Relaxed surfaces of YSiMg (P63/mmc)

Miller indices refer to the conventional cell with roughly a = 4.5 Å, c = 14.7 Å. A slab's termination, or an adsorbate's site, needn't be the most stable one. Unless it was free, the lattice is the bulk crystal's, which may come from another functional.

A (0001) slab (4 Mg, 4 Si and 4 Y atoms), relaxed in r2SCAN with the first 6 atoms held:
12
Lattice="4.4505 0 0 -2.2252 3.8542 0 0 0 28.7807" pbc="T T F"
Y 0 0 11.456
Si 2.225 1.285 13.181
Mg 0 2.569 13.519
Y 0 0 15.262
Mg 0 2.569 17.006
Si 2.225 1.285 17.343
Y 0 0 7.805
Si 0 2.569 9.46
Mg 2.225 1.285 9.575
Y 0 0 19.16
Si 0 2.569 20.551
Mg 2.225 1.285 21.227

A (10-13) slab (16 Mg, 16 Si and 16 Y atoms), relaxed in r2SCAN with the first 17 atoms held:
48
Lattice="4.4505 0 0 2.2252 19.1174 0 0 0 28.0261" pbc="T T F"
Si 2.225 6.865 11.946
Si 4.45 1.22 12.499
Si 2.225 16.035 12.458
Y 4.45 18.186 12.478
Si 4.45 10.39 13.01
Y 2.225 12.824 13.246
Mg 4.45 14.989 13.277
Mg 2.225 5.042 13.789
Y 4.45 7.462 14.013
Mg 2.225 9.881 14.237
Mg 2.225 19.051 14.749
Y 2.225 2.1 14.78
Si 4.45 4.534 15.016
Si 4.45 13.704 15.527
Y 2.225 15.855 15.548
Si 4.45 18.006 15.568
Si 2.225 8.059 16.08
Mg 2.225 9.811 7.282
Y 4.45 11.926 8.089
Mg 4.45 4.515 8.308
Si 4.45 9.051 8.742
Y 2.225 6.754 9.009
Si 2.225 3.561 9.365
Y 4.45 1.292 9.463
Si 4.45 18.426 9.479
Si 2.225 12.911 9.798
Mg 2.225 17.426 10.186
Y 4.45 15.132 10.303
Y 2.225 9.924 10.813
Mg 4.45 7.734 10.959
Mg 4.45 12.264 11.192
Y 4.45 4.528 11.556
Mg 2.225 2.29 11.658
Y 4.45 10.486 16.371
Mg 2.225 12.687 16.4
Y 2.225 5.229 16.854
Mg 4.45 7.42 17.193
Mg 4.45 3.034 17.363
Y 2.225 19.037 17.707
Mg 4.45 16.591 17.877
Si 2.225 1.839 18.022
Si 2.225 15.487 18.527
Si 2.225 11.271 18.613
Y 4.45 13.553 18.593
Si 4.45 5.594 19.052
Y 2.225 7.836 19.214
Mg 4.45 10.183 19.595
Mg 2.225 4.032 19.659

A (11-20) slab (20 Mg, 20 Si and 20 Y atoms), relaxed in r2SCAN:
60
Lattice="7.7085 0 0 0 15.2243 0 0 0 24.201" pbc="T T F"
Mg 1.116 1.286 7.125
Mg 1.116 6.326 7.125
Mg 6.592 8.898 7.125
Mg 6.592 13.938 7.125
Si 6.246 1.608 7.609
Si 6.246 6.004 7.609
Si 1.463 9.221 7.609
Si 1.463 13.616 7.609
Y 4.001 3.806 7.737
Y 3.707 11.418 7.737
Y 3.854 0 7.976
Y 3.854 7.612 7.976
Y 0.232 3.806 9.136
Y 7.476 11.418 9.136
Si 2.54 1.834 9.814
Si 2.54 5.778 9.814
Si 5.168 9.446 9.814
Si 5.168 13.39 9.814
Y 0 0 9.949
Mg 5.228 2.15 9.938
Mg 5.228 5.462 9.938
Y 0 7.612 9.949
Mg 2.481 9.762 9.938
Mg 2.481 13.074 9.938
Y 3.854 0 12.1
Si 6.378 1.476 12.1
Mg 1.135 2.242 12.1
Y 3.732 3.806 12.1
Mg 1.135 5.371 12.1
Si 6.378 6.136 12.1
Y 3.854 7.612 12.1
Si 1.33 9.088 12.1
Mg 6.573 9.854 12.1
Y 3.976 11.418 12.1
Mg 6.573 12.983 12.1
Si 1.33 13.748 12.1
Y 0 0 14.252
Mg 5.228 2.15 14.263
Mg 5.228 5.462 14.263
Y 0 7.612 14.252
Mg 2.481 9.762 14.263
Mg 2.481 13.074 14.263
Si 2.54 1.834 14.387
Si 2.54 5.778 14.387
Si 5.168 9.446 14.387
Si 5.168 13.39 14.387
Y 0.232 3.806 15.065
Y 7.476 11.418 15.065
Y 3.854 0 16.225
Y 3.854 7.612 16.225
Y 4.001 3.806 16.464
Y 3.707 11.418 16.464
Si 6.246 1.608 16.592
Si 6.246 6.004 16.592
Si 1.463 9.221 16.592
Si 1.463 13.616 16.592
Mg 1.116 1.286 17.076
Mg 1.116 6.326 17.076
Mg 6.592 8.898 17.076
Mg 6.592 13.938 17.076

A (10-14) slab (16 Mg, 16 Si and 16 Y atoms), relaxed in r2SCAN with the first 24 atoms held:
48
Lattice="4.4505 0 0 0 21.667 0 0 0 24.5802" pbc="T T F"
Mg 2.225 13.819 10.371
Si 0 19.223 10.358
Si 2.225 3.222 10.611
Mg 0 8.626 10.598
Y 0 5.349 10.936
Y 2.225 10.765 10.936
Y 0 16.182 10.936
Y 2.225 21.599 10.936
Mg 0 2.071 11.274
Si 2.225 7.475 11.261
Si 0 13.142 11.514
Mg 2.225 18.546 11.501
Mg 0 11.076 13.079
Si 2.225 16.48 13.066
Si 0 0.48 13.319
Mg 2.225 5.884 13.306
Y 2.225 2.606 13.644
Y 0 8.023 13.644
Y 2.225 13.44 13.644
Y 0 18.856 13.644
Si 0 4.733 13.969
Mg 2.225 20.996 13.982
Si 2.225 10.399 14.222
Mg 0 15.803 14.209
Mg 0 16.762 7.466
Mg 2.225 11.34 7.711
Si 0 6.059 8.021
Si 2.225 0.802 8.106
Y 0 2.622 8.302
Y 2.225 7.987 8.289
Y 0 13.451 8.443
Y 2.225 18.76 8.395
Mg 0 21.149 8.424
Mg 2.225 4.905 8.493
Si 0 10.258 8.575
Si 2.225 15.786 8.665
Si 0 13.836 15.915
Si 2.225 19.364 16.006
Mg 0 3.05 16.087
Y 2.225 16.171 16.137
Mg 2.225 8.473 16.157
Y 0 10.862 16.185
Y 2.225 5.333 16.278
Y 0 21.635 16.291
Si 0 7.152 16.474
Si 2.225 1.896 16.559
Mg 0 18.282 16.869
Mg 2.225 12.86 17.114
